Relaxed point defects in CsScZnTe3 (Cmcm)

Each is one defect in a periodic cell, named by the atoms that it adds and removes. Nearby atoms may have rearranged, and its site needn't be the most stable one. Unless it was free, the lattice is the bulk crystal's, which may come from another functional.

Te in place of one Sc atom (Cs8Sc7Te25Zn8, charge -1), relaxed in r2SCAN:
48
Lattice="6.4326 -8.5461 0 4.2884 0 -11.3276 10.7209 8.5461 0" pbc="T T T"
Sc 8.613 0.004 -11.278
Te 15.004 -1.989 -10.804
Te 10.718 -1.984 -10.73
Te 12.822 6.619 -10.698
Te 6.462 -1.921 -10.625
Zn 14.991 -0.622 -8.563
Te 17.13 1.021 -8.606
Cs 12.867 -4.322 -8.522
Zn 10.721 -0.614 -8.494
Zn 19.394 -0.507 -8.45
Te 12.86 1.016 -8.534
Cs 15.017 4.274 -8.469
Cs 8.567 -4.337 -8.415
Zn 6.374 -0.537 -8.369
Te 8.596 1.023 -8.446
Cs 10.733 4.258 -8.436
Te 10.752 -7.42 -8.095
Te 14.95 -1.975 -6.346
Te 12.911 6.567 -6.279
Te 6.465 -1.977 -6.156
Te 10.72 -1.956 -6.25
Sc 17.161 -0.008 -5.804
Sc 12.877 0.006 -5.689
Sc 8.565 -0.006 -5.644
Sc 4.281 0.007 -5.529
Te 14.978 1.976 -5.175
Te 8.53 -6.568 -5.057
Te 10.722 1.956 -5.083
Te 6.492 1.973 -4.987
Te 10.691 7.422 -3.238
Zn 15.067 0.536 -2.961
Cs 6.424 -4.274 -2.86
Cs 10.71 -4.258 -2.894
Te 12.845 -1.026 -2.887
Zn 2.048 0.508 -2.883
Cs 12.877 4.334 -2.914
Te 8.582 -1.016 -2.798
Zn 6.449 0.621 -2.769
Zn 10.721 0.614 -2.838
Cs 8.573 4.319 -2.811
Te 4.311 -1.023 -2.725
Te 14.983 1.919 -0.706
Te 8.62 -6.623 -0.631
Te 10.724 1.981 -0.601
Te 6.439 1.991 -0.53
Sc 12.831 -0.006 -0.055
Te 0.001 -0.003 -0.002
Sc 8.576 0 -0.002

Te in place of one Sc atom (Cs8Sc7Te25Zn8, charge -3), relaxed in r2SCAN:
48
Lattice="6.4326 -8.5461 0 4.2884 0 -11.3276 10.7209 8.5461 0" pbc="T T T"
Te 14.805 6.299 -10.955
Te 18.286 -2.317 -10.78
Te 10.742 -1.889 -10.751
Te 14.8 -1.914 -10.768
Te 7.035 -2.123 -10.585
Zn 13.518 7.431 -8.926
Cs 12.83 -4.295 -8.584
Te 17.14 1.001 -8.567
Te 10.815 -7.565 -8.495
Zn 6.507 -0.574 -8.539
Zn 10.719 -0.562 -8.513
Zn 14.985 -0.534 -8.546
Te 8.623 1.099 -8.486
Te 12.826 1.095 -8.502
Cs 8.706 -4.475 -8.335
Cs 15.162 4.03 -8.124
Cs 10.611 4.199 -8.094
Te 12.947 6.672 -6.421
Te 10.721 -1.884 -6.253
Te 14.928 -1.877 -6.286
Te 6.487 -1.879 -6.208
Sc 4.303 0.127 -5.754
Sc 17.168 0.078 -5.814
Sc 8.569 0.084 -5.708
Sc 12.86 0.112 -5.66
Te 8.589 -6.501 -5.073
Te 6.473 2.08 -5.075
Te 10.694 2.049 -5.013
Te 14.983 2.017 -5.03
Te 10.764 7.62 -3.122
Te 8.544 -0.962 -2.868
Te 4.302 -0.922 -2.881
Te 12.835 -0.923 -2.899
Cs 10.755 -4.161 -2.823
Zn 10.684 0.648 -2.802
Zn 2.08 0.689 -2.757
Zn 6.431 0.699 -2.842
Cs 6.399 -4.276 -2.682
Zn 15.099 0.628 -2.738
Cs 12.824 4.43 -2.67
Cs 8.613 4.51 -2.734
Te 8.708 -6.468 -0.591
Te 10.609 2.042 -0.603
Te 14.889 1.985 -0.568
Te 6.473 2.067 -0.608
Sc 4.304 0.17 -0.109
Sc 8.532 0.086 -0.034
Sc 12.775 0.173 -0.047

Te in place of one Sc atom (Cs8Sc7Te25Zn8, charge -2, atomic moments summing to 0.6 μB), loosely relaxed in r2SCAN:
48
Lattice="6.4326 -8.5461 0 4.2884 0 -11.3276 10.7209 8.5461 0" pbc="T T T"
Te 14.888 5.97 -10.887
Te 18.415 -2.17 -10.823
Te 10.68 -1.867 -10.759
Te 14.902 -1.886 -10.768
Te 7 -2.074 -10.641
Zn 13.503 7.37 -8.861
Cs 12.806 -4.299 -8.617
Te 4.367 0.882 -8.576
Zn 6.533 -0.601 -8.504
Zn 10.711 -0.565 -8.496
Zn 14.985 -0.545 -8.509
Te 17.121 0.993 -8.509
Te 8.61 1.092 -8.504
Te 12.825 1.068 -8.501
Cs 8.697 -4.494 -8.384
Cs 10.626 4.238 -8.228
Cs 15.161 3.977 -7.883
Te 12.923 6.625 -6.372
Te 10.713 -1.905 -6.252
Te 14.923 -1.915 -6.27
Te 6.504 -1.897 -6.199
Sc 4.292 0.102 -5.775
Sc 17.15 0.032 -5.742
Sc 8.577 0.083 -5.713
Sc 12.847 0.08 -5.646
Te 8.577 -6.525 -5.103
Te 6.45 2.066 -5.135
Te 10.69 2.055 -5.063
Te 14.983 1.954 -4.955
Te 10.767 7.634 -2.986
Cs 10.74 -4.151 -2.891
Te 4.303 -0.889 -2.888
Te 8.547 -0.939 -2.857
Te 12.81 -0.883 -2.856
Zn 6.439 0.722 -2.882
Cs 8.586 4.508 -2.867
Zn 2.089 0.729 -2.769
Zn 10.669 0.699 -2.826
Cs 12.833 4.415 -2.765
Cs 6.406 -4.245 -2.715
Zn 15.088 0.632 -2.648
Te 8.717 -6.413 -0.609
Te 6.501 2.098 -0.636
Te 10.567 2.075 -0.606
Te 14.879 2.079 -0.531
Sc 4.326 0.273 -0.154
Sc 8.535 0.071 -0.033
Sc 12.758 0.309 -0.031

Cs in place of one Te atom (Cs9Sc8Te23Zn8, charge +1), loosely relaxed in r2SCAN:
48
Lattice="6.4326 -8.5461 0 4.2884 0 -11.3276 10.7209 8.5461 0" pbc="T T T"
Sc 4.295 0.002 -11.298
Sc 17.13 -0.036 -11.312
Sc 8.539 0.286 -11.193
Sc 12.945 0.253 -11.205
Te 14.821 -1.956 -10.685
Te 6.61 -1.905 -10.71
Te 12.875 6.594 -10.733
Zn 10.727 -0.611 -9.158
Cs 15.023 4.268 -8.557
Te 10.717 -7.551 -8.466
Zn 19.306 -0.652 -8.453
Zn 6.493 -0.533 -8.499
Te 17.128 0.923 -8.472
Cs 10.722 4.284 -8.487
Zn 14.936 -0.646 -8.424
Te 8.581 1.119 -8.424
Te 12.894 1.094 -8.428
Cs 8.444 -4.442 -8.193
Cs 12.939 -4.361 -8.129
Te 10.676 -1.875 -6.56
Te 6.446 -1.914 -6.278
Te 15.003 -1.988 -6.166
Te 12.905 6.549 -6.203
Sc 12.773 -0.051 -5.711
Sc 17.147 -0.062 -5.654
Sc 8.62 0.01 -5.68
Sc 4.329 -0.035 -5.617
Te 14.952 1.873 -5.136
Te 8.632 -6.683 -5.046
Te 6.433 1.935 -5.008
Te 10.698 1.937 -5.006
Cs 6.391 -4.303 -3.546
Cs 10.742 -4.194 -2.875
Cs 12.863 4.316 -2.902
Te 12.852 -1.001 -2.802
Zn 2.172 0.596 -2.755
Zn 10.696 0.597 -2.757
Zn 15.006 0.628 -2.839
Cs 8.586 4.326 -2.813
Te 10.739 7.559 -2.776
Te 4.348 -1.001 -2.66
Te 8.535 -1.023 -2.688
Zn 6.453 0.649 -2.75
Te 8.527 -6.472 -0.578
Te 15.01 1.96 -0.568
Te 10.811 2.035 -0.549
Te 6.457 2.087 -0.546
Cs 6.362 -3.351 -0.033

Cs in place of one Te atom (Cs9Sc8Te23Zn8, charge +3), loosely relaxed in r2SCAN:
48
Lattice="6.4326 -8.5461 0 4.2884 0 -11.3276 10.7209 8.5461 0" pbc="T T T"
Sc 17.253 0.001 -11.31
Cs 10.667 -2.493 -10.89
Te 6.537 -1.855 -10.789
Te 14.896 -1.927 -10.784
Te 12.89 6.582 -10.79
Te 8.528 0.991 -8.591
Te 12.974 1.004 -8.595
Cs 10.749 4.256 -8.598
Cs 15.027 4.262 -8.606
Te 10.706 -7.543 -8.498
Zn 6.393 -0.641 -8.484
Zn 19.301 -0.649 -8.514
Te 17.117 0.917 -8.519
Zn 15.012 -0.743 -8.449
Cs 8.406 -4.469 -8.221
Cs 12.972 -4.413 -8.142
Zn 10.756 0.183 -7.597
Te 10.692 -2.029 -6.309
Te 12.892 6.563 -6.274
Te 15.09 -2.06 -6.204
Te 6.378 -1.975 -6.248
Sc 4.255 -0.01 -5.706
Sc 17.186 -0.046 -5.668
Sc 12.997 -0.177 -5.548
Sc 8.458 -0.098 -5.545
Te 10.724 1.836 -5.227
Te 14.973 1.876 -5.185
Te 8.592 -6.621 -5.075
Te 6.433 1.913 -5.042
Cs 6.326 -4.27 -3.286
Cs 12.899 4.391 -3.104
Zn 10.799 0.553 -2.929
Zn 15.02 0.686 -2.853
Cs 8.603 4.278 -2.874
Cs 10.77 -4.234 -2.848
Te 12.925 -1.043 -2.8
Zn 6.416 0.624 -2.806
Zn 2.056 0.686 -2.806
Te 10.706 7.573 -2.815
Te 8.584 -1.015 -2.723
Te 4.241 -0.924 -2.705
Te 10.991 2.134 -0.785
Te 8.313 -6.272 -0.656
Te 15.015 2.037 -0.598
Te 6.463 1.781 -0.47
Sc 9.001 0.382 -0.105
Sc 3.872 0.456 -0.109
Sc 17.078 0.031 -0.016

Cs in place of one Te atom (Cs9Sc8Te23Zn8, charge +2, atomic moments summing to 0.4 μB), loosely relaxed in r2SCAN:
48
Lattice="6.4326 -8.5461 0 4.2884 0 -11.3276 10.7209 8.5461 0" pbc="T T T"
Cs 10.572 -3.159 -11.275
Sc 17.184 -0.041 -11.318
Sc 21.399 0.001 -11.318
Sc 13.111 0.284 -11.284
Sc 8.348 0.37 -11.294
Te 14.855 -1.971 -10.716
Te 6.582 -1.887 -10.744
Te 12.877 6.574 -10.749
Zn 10.736 -0.479 -8.708
Cs 15.032 4.269 -8.557
Te 10.715 -7.547 -8.483
Zn 19.309 -0.656 -8.471
Zn 6.446 -0.586 -8.495
Te 17.125 0.903 -8.492
Te 12.91 1.044 -8.471
Te 8.571 1.063 -8.47
Cs 10.746 4.265 -8.479
Zn 14.976 -0.704 -8.43
Cs 8.414 -4.483 -8.168
Cs 12.954 -4.378 -8.132
Te 10.682 -1.92 -6.463
Te 6.443 -1.921 -6.255
Te 15.021 -2.011 -6.168
Te 12.91 6.551 -6.223
Sc 12.835 -0.062 -5.655
Sc 17.158 -0.071 -5.66
Sc 4.31 -0.029 -5.66
Sc 8.588 0.008 -5.623
Te 14.969 1.877 -5.16
Te 8.619 -6.675 -5.053
Te 10.718 1.917 -5.052
Te 6.435 1.932 -5.023
Cs 6.379 -4.308 -3.497
Cs 12.874 4.339 -2.976
Cs 10.767 -4.222 -2.855
Zn 15.005 0.633 -2.856
Te 12.875 -1.025 -2.816
Zn 2.104 0.615 -2.775
Zn 6.458 0.634 -2.777
Zn 10.755 0.611 -2.79
Cs 8.587 4.303 -2.81
Te 10.714 7.545 -2.79
Te 4.307 -0.958 -2.669
Te 8.577 -1.009 -2.707
Te 8.421 -6.391 -0.618
Te 15.011 1.982 -0.591
Te 10.886 2.068 -0.585
Te 6.465 1.937 -0.498

Zn in place of one Te atom (Cs8Sc8Te23Zn9, charge +2), relaxed in r2SCAN:
48
Lattice="6.4326 -8.5461 0 4.2884 0 -11.3276 10.7209 8.5461 0" pbc="T T T"
Sc 17.226 -0.046 -11.313
Te 14.938 -1.968 -10.778
Te 6.488 -1.944 -10.77
Zn 10.729 -1.388 -10.797
Te 12.869 6.521 -10.75
Te 10.716 -7.584 -8.496
Cs 8.538 -4.372 -8.473
Zn 6.413 -0.686 -8.479
Zn 15.022 -0.703 -8.485
Zn 19.293 -0.669 -8.494
Te 17.144 0.945 -8.507
Te 8.572 0.956 -8.535
Te 12.884 0.962 -8.547
Cs 10.729 4.215 -8.474
Cs 15.023 4.219 -8.481
Cs 12.889 -4.345 -8.409
Zn 10.736 -0.492 -8.299
Te 10.704 -2.027 -6.269
Te 6.431 -1.982 -6.21
Te 15.023 -2.015 -6.23
Te 12.888 6.562 -6.234
Sc 4.277 -0.014 -5.694
Sc 17.162 -0.043 -5.669
Sc 12.905 -0.07 -5.599
Sc 8.537 -0.03 -5.604
Te 8.583 -6.615 -5.095
Te 6.437 1.94 -5.101
Te 10.718 1.888 -5.115
Te 14.993 1.912 -5.142
Cs 6.355 -4.239 -3.037
Cs 12.9 4.35 -2.992
Zn 6.441 0.63 -2.852
Zn 15.007 0.618 -2.861
Cs 8.591 4.285 -2.867
Cs 10.73 -4.274 -2.828
Te 12.884 -1.05 -2.825
Zn 2.1 0.642 -2.834
Zn 10.776 0.609 -2.847
Te 10.717 7.537 -2.824
Te 4.287 -0.965 -2.713
Te 8.587 -1.006 -2.727
Te 8.386 -6.444 -0.613
Te 15.007 1.955 -0.599
Te 10.922 2.075 -0.639
Te 6.453 1.803 -0.5
Sc 3.955 0.263 -0.071
Sc 8.921 0.257 -0.068
Sc 17.079 -0.037 -0.007

Zn in place of one Te atom (Cs8Sc8Te23Zn9, charge -2, atomic moments summing to 1.1 μB), relaxed in r2SCAN:
48
Lattice="6.4326 -8.5461 0 4.2884 0 -11.3276 10.7209 8.5461 0" pbc="T T T"
Sc 17.175 -0.014 -11.258
Sc 4.292 0.009 -11.012
Te 10.737 -1.989 -10.754
Te 14.98 -1.984 -10.756
Te 6.482 -1.99 -10.698
Te 12.81 6.56 -10.718
Zn 10.712 -7.539 -8.5
Cs 8.595 -4.414 -8.491
Cs 12.836 -4.449 -8.502
Zn 10.74 -0.652 -8.501
Zn 14.982 -0.646 -8.497
Zn 6.263 -0.404 -8.5
Zn 19.467 -0.427 -8.491
Te 8.639 0.984 -8.518
Te 12.862 1 -8.498
Te 17.09 0.978 -8.478
Cs 10.713 4.252 -8.494
Cs 15.011 4.299 -8.487
Te 6.498 -1.978 -6.29
Te 12.822 6.558 -6.27
Te 10.747 -1.988 -6.242
Te 14.981 -1.99 -6.243
Sc 4.291 0.012 -5.989
Sc 8.563 -0.02 -5.734
Sc 17.181 -0.051 -5.611
Sc 12.871 -0.013 -5.647
Te 8.569 -6.598 -5.113
Te 15 1.947 -5.074
Te 6.449 1.959 -5.13
Te 10.725 1.951 -5.088
Cs 10.714 -4.287 -2.854
Te 4.297 -0.983 -2.862
Zn 6.426 0.624 -2.878
Cs 6.429 -4.253 -2.847
Te 8.582 -1.005 -2.845
Te 12.865 -0.997 -2.819
Zn 2.143 0.63 -2.836
Zn 10.719 0.62 -2.83
Zn 15.025 0.639 -2.787
Cs 8.578 4.32 -2.848
Cs 12.879 4.354 -2.782
Te 10.714 7.562 -2.805
Te 8.588 -6.593 -0.564
Te 6.447 1.943 -0.596
Te 10.725 1.952 -0.574
Te 15.009 1.958 -0.532
Sc 4.26 -0.051 -0.052
Sc 8.569 -0.014 -0.017

Zn in place of one Te atom (Cs8Sc8Te23Zn9, charge +1, atomic moments summing to 0.5 μB), relaxed in r2SCAN:
48
Lattice="6.4326 -8.5461 0 4.2884 0 -11.3276 10.7209 8.5461 0" pbc="T T T"
Sc 14.975 8.524 -11.302
Sc 8.33 0.152 -11.235
Te 15.085 -1.996 -10.79
Zn 10.979 -1.246 -10.828
Te 6.446 -1.972 -10.696
Te 12.898 6.531 -10.75
Te 12.769 0.79 -8.607
Te 10.657 -7.555 -8.456
Cs 12.782 -4.197 -8.52
Zn 10.393 -0.666 -8.511
Zn 15.012 -0.712 -8.493
Zn 19.275 -0.671 -8.49
Te 17.131 0.943 -8.512
Cs 14.953 4.145 -8.464
Cs 10.741 4.176 -8.479
Cs 8.498 -4.357 -8.443
Zn 6.344 -0.634 -8.441
Te 8.413 1.093 -8.429
Te 10.641 -1.977 -6.278
Te 6.404 -1.964 -6.19
Te 15.02 -2.023 -6.23
Te 12.876 6.563 -6.228
Sc 12.865 -0.06 -5.713
Sc 8.541 0.024 -5.65
Sc 17.154 -0.043 -5.668
Sc 4.275 -0.014 -5.622
Te 10.74 1.939 -5.15
Te 14.997 1.913 -5.161
Te 8.574 -6.624 -5.041
Te 6.395 1.968 -5.049
Cs 6.413 -4.232 -2.967
Cs 12.924 4.355 -3.009
Te 12.899 -1.031 -2.876
Zn 10.805 0.641 -2.896
Zn 15.018 0.62 -2.88
Cs 10.745 -4.266 -2.785
Te 8.632 -0.981 -2.83
Zn 2.142 0.62 -2.773
Zn 6.442 0.62 -2.826
Cs 8.599 4.277 -2.848
Te 10.729 7.542 -2.811
Te 4.308 -0.999 -2.669
Te 10.979 2.098 -0.678
Te 8.483 -6.488 -0.553
Te 15.062 1.963 -0.614
Te 6.488 1.752 -0.465
Sc 9.012 0.169 -0.155
Sc 12.976 -0.031 -0.026

Zn in place of one Te atom (Cs8Sc8Te23Zn9, charge -3, atomic moments summing to 0.7 μB), loosely relaxed in r2SCAN:
48
Lattice="6.4326 -8.5461 0 4.2884 0 -11.3276 10.7209 8.5461 0" pbc="T T T"
Sc 17.21 -0.025 -11.231
Sc 4.291 0.036 -10.862
Te 10.744 -1.974 -10.752
Te 14.983 -1.966 -10.756
Te 6.479 -2.022 -10.734
Te 12.803 6.516 -10.736
Zn 10.711 -7.234 -8.495
Cs 8.559 -4.356 -8.496
Cs 12.868 -4.402 -8.511
Zn 10.712 -0.614 -8.506
Zn 15.026 -0.613 -8.494
Zn 6.04 -0.508 -8.496
Zn 19.693 -0.524 -8.488
Te 8.568 0.946 -8.525
Te 17.163 0.95 -8.473
Te 12.87 1.006 -8.498
Cs 10.697 4.234 -8.496
Cs 15.032 4.274 -8.482
Te 10.747 -1.968 -6.25
Te 6.492 -2.011 -6.244
Te 14.978 -1.982 -6.248
Te 12.817 6.506 -6.249
Sc 4.283 0.031 -6.127
Sc 8.531 -0.026 -5.754
Sc 17.211 -0.073 -5.613
Sc 12.873 -0.009 -5.641
Te 8.572 -6.614 -5.114
Te 10.714 1.949 -5.09
Te 15.002 1.936 -5.071
Te 6.44 1.956 -5.143
Cs 10.705 -4.308 -2.871
Te 4.302 -0.984 -2.854
Zn 6.416 0.629 -2.889
Cs 8.578 4.32 -2.856
Cs 6.432 -4.264 -2.85
Te 8.581 -1.002 -2.842
Te 12.859 -0.999 -2.823
Zn 2.137 0.617 -2.833
Zn 10.719 0.621 -2.829
Zn 15.028 0.636 -2.775
Cs 12.89 4.364 -2.782
Te 10.706 7.555 -2.814
Te 8.582 -6.598 -0.56
Te 6.447 1.949 -0.599
Te 10.741 1.948 -0.57
Te 15.015 1.949 -0.519
Sc 4.232 -0.063 -0.051
Sc 8.569 -0.004 -0.022

Zn in place of one Cs atom (Cs7Sc8Te24Zn9, charge +1), relaxed in r2SCAN:
48
Lattice="6.4326 -8.5461 0 4.2884 0 -11.3276 10.7209 8.5461 0" pbc="T T T"
Sc 17.218 0.112 -11.263
Sc 21.357 0.079 -11.319
Te 6.326 -1.99 -10.78
Te 15.114 -1.937 -10.753
Te 10.72 -1.759 -10.686
Te 12.843 6.68 -10.734
Zn 10.683 0.976 -9.863
Te 10.747 -7.473 -8.491
Cs 8.563 -4.272 -8.478
Zn 6.351 -0.685 -8.532
Zn 15.157 -0.686 -8.495
Zn 19.274 -0.557 -8.478
Te 17.131 1.112 -8.473
Cs 14.717 4.277 -8.457
Cs 13.148 -4.289 -8.421
Te 8.541 0.972 -8.401
Te 12.867 0.989 -8.42
Zn 10.782 -0.915 -8.192
Te 6.408 -1.947 -6.248
Te 15.034 -1.881 -6.209
Te 12.823 6.679 -6.228
Te 10.746 -2.102 -6.008
Sc 4.253 0.046 -5.721
Sc 17.152 0.089 -5.644
Sc 8.583 -0.041 -5.54
Sc 12.876 -0.004 -5.5
Te 8.596 -6.501 -5.087
Te 10.698 1.934 -5.106
Te 14.969 2.024 -5.088
Te 6.454 1.935 -5.023
Cs 8.639 4.433 -2.97
Cs 6.409 -4.201 -2.898
Cs 12.82 4.365 -2.934
Cs 10.725 -4.22 -2.792
Te 4.242 -0.987 -2.826
Zn 6.415 0.548 -2.81
Zn 2.127 0.734 -2.837
Zn 10.738 0.68 -2.826
Zn 15.006 0.729 -2.816
Te 10.718 7.656 -2.812
Te 8.591 -1.015 -2.749
Te 12.894 -0.948 -2.747
Te 6.503 2.162 -0.73
Te 10.763 2.067 -0.587
Te 15.023 2.098 -0.576
Te 8.575 -6.513 -0.543
Sc 4.019 -0.058 -0.117
Sc 8.852 0.03 -0.038

Sc in place of one Te atom (Cs8Sc9Te23Zn8, charge +1), relaxed in r2SCAN:
48
Lattice="6.4326 -8.5461 0 4.2884 0 -11.3276 10.7209 8.5461 0" pbc="T T T"
Sc 8.66 -0.012 -11.277
Sc 17.09 -0.001 -11.294
Sc 12.853 0.071 -11.27
Te 10.648 -1.98 -10.674
Te 14.931 -1.929 -10.75
Te 12.747 6.55 -10.711
Te 6.249 -1.725 -10.534
Sc 5.809 0.902 -9.439
Zn 14.021 8.243 -8.711
Te 17.175 1.052 -8.589
Zn 15.031 -0.524 -8.513
Te 12.769 1.014 -8.475
Cs 14.957 4.113 -8.507
Cs 10.67 4.256 -8.466
Cs 8.557 -4.371 -8.407
Zn 10.67 -0.631 -8.444
Te 8.441 0.994 -8.394
Cs 12.918 -4.03 -8.344
Zn 5.912 -1.067 -7.825
Te 12.964 6.726 -6.539
Te 15.032 -1.88 -6.259
Te 10.706 -1.949 -6.199
Sc 17.213 0.063 -5.891
Te 6.555 -2.35 -5.788
Sc 12.855 0.051 -5.617
Sc 4.323 -0.181 -5.544
Sc 8.531 -0.098 -5.507
Te 8.67 -6.63 -5.093
Te 6.363 1.881 -5.145
Te 10.627 1.946 -5.08
Te 15.027 1.999 -5.148
Cs 12.802 4.306 -3.016
Te 10.672 7.498 -3.033
Cs 10.674 -4.183 -2.893
Zn 2.068 0.536 -2.882
Zn 14.95 0.646 -2.937
Te 12.812 -0.981 -2.844
Zn 6.328 0.638 -2.82
Zn 10.671 0.661 -2.804
Cs 8.494 4.321 -2.777
Cs 6.361 -4.304 -2.658
Te 4.2 -1.047 -2.697
Te 8.51 -0.972 -2.72
Te 14.905 1.98 -0.657
Te 8.463 -6.561 -0.6
Te 6.333 1.998 -0.566
Te 10.674 2.011 -0.57
Sc 16.74 -0.173 -0.334

Sc in place of one Te atom (Cs8Sc9Te23Zn8, charge +3), loosely relaxed in r2SCAN:
48
Lattice="6.4326 -8.5461 0 4.2884 0 -11.3276 10.7209 8.5461 0" pbc="T T T"
Sc 17.251 -0.022 -11.253
Sc 8.04 0.343 -11.111
Sc 13.358 0.261 -10.974
Te 6.403 -1.901 -10.662
Te 12.88 6.54 -10.688
Te 15.037 -1.973 -10.645
Zn 10.816 -0.886 -9.134
Te 10.698 -7.508 -8.517
Cs 8.528 -4.324 -8.475
Te 8.63 1.031 -8.474
Cs 12.887 -4.307 -8.427
Zn 15.031 -0.652 -8.353
Zn 19.313 -0.671 -8.433
Zn 6.432 -0.569 -8.398
Te 17.183 0.956 -8.433
Cs 15.037 4.202 -8.407
Te 12.861 0.991 -8.347
Cs 10.773 4.232 -8.34
Te 10.695 -1.942 -6.513
Te 6.446 -1.933 -6.158
Te 12.942 6.567 -6.164
Te 15.014 -2.042 -6.15
Sc 4.291 0.036 -5.862
Sc 8.642 -0.02 -5.815
Sc 17.14 -0.072 -5.653
Sc 12.823 -0.127 -5.589
Te 6.459 1.946 -5.133
Te 14.963 1.85 -5.114
Te 8.619 -6.672 -5.048
Te 10.683 1.853 -4.959
Cs 6.325 -4.389 -3.243
Cs 10.738 -4.252 -2.987
Zn 6.439 0.565 -3.043
Cs 12.869 4.294 -2.958
Zn 14.991 0.599 -2.83
Zn 2.024 0.682 -2.764
Cs 8.573 4.275 -2.787
Te 10.722 7.514 -2.78
Te 12.863 -1.07 -2.748
Zn 10.823 0.623 -2.691
Te 4.268 -1.053 -2.501
Te 8.578 -1.111 -2.517
Sc 6.434 -1.132 -0.729
Te 8.338 -6.336 -0.612
Te 14.996 1.992 -0.592
Te 6.444 1.635 -0.516
Te 10.926 2.118 -0.529
Sc 17.024 -0.002 -0.027

Sc in place of one Te atom (Cs8Sc9Te23Zn8, charge +5), loosely relaxed in r2SCAN:
48
Lattice="6.4326 -8.5461 0 4.2884 0 -11.3276 10.7209 8.5461 0" pbc="T T T"
Sc 8.926 -0.093 -11.2
Te 10.986 -2.008 -10.752
Te 15.025 -1.901 -10.793
Te 12.886 6.677 -10.754
Te 7.278 -2.472 -10.186
Sc 6.232 -0.275 -8.991
Te 17.028 1.149 -8.627
Cs 14.97 4.306 -8.574
Cs 9.377 -5.292 -8.513
Zn 10.956 -0.677 -8.509
Zn 18.765 -0.742 -8.546
Zn 14.941 -0.575 -8.547
Te 12.854 1.092 -8.54
Cs 13.068 -4.197 -8.398
Te 8.667 1.012 -8.444
Cs 10.743 4.303 -8.431
Zn 8.357 -1.83 -7.845
Te 6.034 -1.587 -6.455
Te 10.398 -2.091 -6.315
Te 14.923 -1.817 -6.264
Te 12.83 6.846 -6.263
Sc 17 0.195 -5.839
Sc 12.85 0.199 -5.732
Sc 8.395 0.21 -5.482
Sc 4.05 0.195 -5.172
Te 10.571 2.031 -5.172
Te 14.876 2.162 -5.226
Te 6.184 2.115 -5.057
Te 8.401 -6.453 -4.828
Zn 14.746 0.78 -3.052
Cs 12.624 4.438 -3.074
Te 16.91 -0.95 -3.046
Te 12.699 -0.929 -2.984
Cs 6.247 -4.06 -2.909
Te 8.423 -0.907 -2.862
Zn 10.587 0.728 -2.905
Cs 8.405 4.373 -2.856
Zn 6.308 0.756 -2.781
Zn 1.897 0.593 -2.656
Cs 10.542 -4.166 -2.596
Te 4.112 -0.947 -2.608
Te 14.722 2.182 -0.808
Te 10.648 2.088 -0.673
Sc 16.531 0.159 -0.572
Te 6.389 2.043 -0.519
Sc 12.669 0.093 -0.187
Te 8.255 -7.072 -0.017
Sc 8.632 0.101 -0.022

Sc in place of one Te atom (Cs8Sc9Te23Zn8, charge -1), relaxed in r2SCAN:
48
Lattice="6.4326 -8.5461 0 4.2884 0 -11.3276 10.7209 8.5461 0" pbc="T T T"
Sc 17.235 0.006 -11.316
Sc 21.383 0.034 -11.314
Sc 8.21 0.296 -11.184
Sc 13.244 0.263 -11.143
Te 15.04 -1.961 -10.669
Te 6.404 -1.927 -10.664
Te 12.876 6.555 -10.677
Zn 10.681 -0.886 -9.308
Cs 8.557 -4.293 -8.522
Cs 12.859 -4.284 -8.486
Te 10.679 -7.557 -8.418
Zn 19.298 -0.673 -8.415
Zn 6.433 -0.576 -8.413
Zn 14.994 -0.626 -8.395
Te 8.568 1.045 -8.423
Te 12.857 1.003 -8.395
Te 17.177 0.957 -8.41
Cs 10.728 4.196 -8.429
Cs 15.014 4.198 -8.444
Te 10.704 -1.947 -6.506
Te 6.446 -2.002 -6.192
Te 15.007 -2.037 -6.175
Te 12.883 6.501 -6.179
Sc 8.634 -0.059 -5.719
Sc 12.787 -0.099 -5.677
Sc 4.304 -0.06 -5.644
Sc 17.155 -0.077 -5.622
Te 14.966 1.858 -5.089
Te 6.445 1.961 -5.121
Te 8.605 -6.71 -4.952
Te 10.705 1.873 -4.932
Cs 6.36 -4.388 -3.196
Zn 6.478 0.6 -2.99
Cs 12.897 4.327 -2.928
Cs 10.738 -4.272 -2.833
Te 12.88 -1.055 -2.774
Zn 14.987 0.591 -2.796
Te 4.295 -1.008 -2.691
Te 8.625 -1.049 -2.74
Cs 8.573 4.249 -2.74
Te 10.698 7.533 -2.747
Zn 2.099 0.62 -2.6
Zn 10.791 0.604 -2.62
Sc 6.463 -1.209 -0.768
Te 15.018 2.019 -0.574
Te 8.337 -6.297 -0.533
Te 6.454 1.722 -0.534
Te 10.971 2.176 -0.512

Sc in place of one Te atom (Cs8Sc9Te23Zn8, charge +2, atomic moments summing to 0.7 μB), loosely relaxed in r2SCAN:
48
Lattice="6.4326 -8.5461 0 4.2884 0 -11.3276 10.7209 8.5461 0" pbc="T T T"
Sc 17.232 -0.014 -11.262
Sc 8.18 0.312 -11.116
Sc 13.255 0.258 -11.013
Te 15.018 -1.957 -10.658
Te 6.426 -1.9 -10.678
Te 12.88 6.553 -10.688
Zn 10.752 -0.888 -9.157
Te 10.703 -7.52 -8.49
Cs 8.532 -4.318 -8.48
Cs 12.887 -4.303 -8.431
Zn 19.314 -0.665 -8.434
Zn 6.448 -0.57 -8.418
Zn 15.006 -0.647 -8.37
Te 12.847 0.994 -8.352
Te 17.175 0.951 -8.428
Te 8.604 1.055 -8.433
Cs 10.763 4.238 -8.372
Cs 15.026 4.205 -8.432
Te 10.692 -1.939 -6.49
Te 15.012 -2.041 -6.159
Te 6.446 -1.943 -6.18
Te 12.929 6.553 -6.177
Sc 4.298 0.012 -5.818
Sc 8.636 -0.03 -5.781
Sc 12.811 -0.119 -5.608
Sc 17.14 -0.075 -5.645
Te 6.455 1.937 -5.13
Te 14.966 1.857 -5.106
Te 8.619 -6.685 -5.037
Te 10.687 1.861 -4.963
Cs 6.339 -4.404 -3.254
Zn 6.444 0.598 -3.001
Cs 12.876 4.3 -2.951
Cs 10.74 -4.259 -2.943
Te 12.857 -1.06 -2.753
Zn 14.987 0.6 -2.822
Cs 8.573 4.271 -2.765
Te 10.718 7.52 -2.772
Zn 10.797 0.633 -2.681
Zn 2.063 0.658 -2.736
Te 8.589 -1.081 -2.584
Te 4.279 -1.046 -2.562
Sc 6.439 -1.21 -0.706
Te 8.368 -6.367 -0.598
Te 15.007 1.991 -0.585
Te 6.457 1.702 -0.535
Te 10.92 2.107 -0.516
Sc 17.062 0.009 -0.014
